Relaxed structures: C2/c SrGeO3(10-1) on P42/mnm TiO2(110)

1 cell of SrGeO3(10-1) on 5 of TiO2(110), with [010] along [1-11]; the film is strained by +3.1% and −4.4% in the plane and +1.0% along its normal. The learned potential PET-MAD placed the film on the substrate, for up to three pairs of terminations. DFT then relaxed up to 6 Å on each side of the interface, with the rest of the substrate held and the rest of the film rigid, and the same atoms of each slab alone.

The strained slab of C2/c SrGeO3(10-1) alone (24 Ge, 72 O and 24 Sr atoms), relaxed in r2SCAN+rVV10:
120
Lattice="2.9574 6.4877 0 -11.8296 6.4877 0 0 0 33.6" pbc="T T F"
O -3.26 7.675 6.762
O -8.062 12.463 6.869
Sr -1.117 7.638 7.873
Ge -0.155 0.282 8.008
Sr -7.087 10.548 7.958
Ge -4.328 7.588 8.059
O 1.106 6.951 8.172
O -5.096 5.974 8.315
O 0.36 1.961 8.466
O -5.621 8.64 8.538
O -3.715 3.374 8.558
O -8.575 8.904 8.593
Ge -4.653 4.582 9.34
Ge -10.054 8.899 9.44
Sr -7.302 6.809 9.482
O -3.213 7.782 9.516
O -8.643 12.255 9.52
Sr -1.391 3.543 9.575
O -1.06 6.154 10.109
O -6.088 11.401 10.177
O -6.072 4.482 10.304
O 1.061 3.634 10.434
O -3.453 5.049 10.617
O -9.662 7.59 10.636
Ge -10.325 5.932 10.748
Ge -2.61 6.621 10.722
Sr 1.19 5.987 11.043
Sr -4.72 9.383 11.015
O -1.501 2.217 11.564
O -6.488 7.469 11.605
O -3.2 7.267 12.198
O -8.236 12.467 12.232
Sr 0.897 2.205 12.705
Sr -4.99 5.352 12.725
Ge -2.401 2.309 13.027
Ge -7.153 8.143 13.04
O -0.116 7.135 13.175
O -6.328 9.734 13.183
O 1.001 4.617 13.339
O -6.636 3.774 13.364
O -3.663 3.355 13.524
O -8.72 8.544 13.576
Ge 0.229 5.786 14.322
O -6.583 7.017 14.322
Sr -2.417 8.011 14.34
Sr -8.331 11.254 14.341
O -1.203 2.51 14.356
Ge -5.062 10.229 14.36
O -10.901 7.462 15.102
O -4.124 6.174 15.152
O -8.791 4.914 15.341
O -1.154 5.754 15.319
O 1.492 6.283 15.498
O -4.715 8.881 15.506
Ge -0.635 1.384 15.641
Ge -5.386 7.218 15.653
Sr -2.802 4.178 15.954
Sr -8.687 7.33 15.973
O -1.61 8.846 16.504
O -8.403 10.082 16.495
O -1.261 2.038 17.099
O -6.297 7.285 17.106
Sr -0.074 6.71 17.647
Sr -6.016 10.051 17.627
Ge -9.314 10.155 17.949
Ge -5.194 3.014 17.962
O -4.369 4.605 18.105
O -9.986 8.493 18.097
O -1.719 5.132 18.286
O -8.869 5.975 18.261
O 1.254 4.713 18.447
O -3.804 9.902 18.498
Ge -9.642 7.144 19.244
O -1.667 8.376 19.245
Sr -0.458 2.882 19.262
Ge -3.103 5.099 19.282
Sr -6.372 6.125 19.263
O -8.116 10.356 19.278
O -5.985 8.821 20.024
O 0.793 7.533 20.075
O -11.025 7.113 20.242
O -3.874 6.272 20.263
O -2.756 3.752 20.428
O -8.379 7.641 20.42
Ge -3.427 2.089 20.575
Ge -7.549 9.23 20.563
Sr 2.115 5.537 20.876
Sr -3.77 8.688 20.895
O 0.325 3.618 21.409
O -6.463 4.916 21.378
O -1.367 8.667 22.036
O -8.204 9.9 22
Sr -4.06 4.914 22.552
Sr -9.979 7.991 22.592
Ge -0.263 4.259 22.884
Ge -7.322 4.961 22.866
O 0.576 5.832 22.988
O -5.027 9.79 22.973
O -3.93 7.257 23.188
O -11.597 6.422 23.304
O -8.602 5.98 23.431
O -1.815 4.716 23.488
Sr -1.484 7.33 24.012
O 0.349 3.101 24.091
O -6.043 5.131 24.092
Sr -7.387 10.57 24.12
Ge -4.628 8.489 24.176
Ge 1.775 6.3 24.265
O 0.832 7.498 25.05
O -6.102 8.494 25.03
O -9.082 8.734 25.096
O -3.195 8.935 25.13
O -9.584 11.397 25.282
O -3.972 3.977 25.514
Ge 1.456 3.309 25.551
Ge -5.673 4.133 25.615
Sr -7.591 6.84 25.629
Sr -1.759 3.229 25.717
O -6.685 4.908 26.726
O 0.375 3.239 26.839
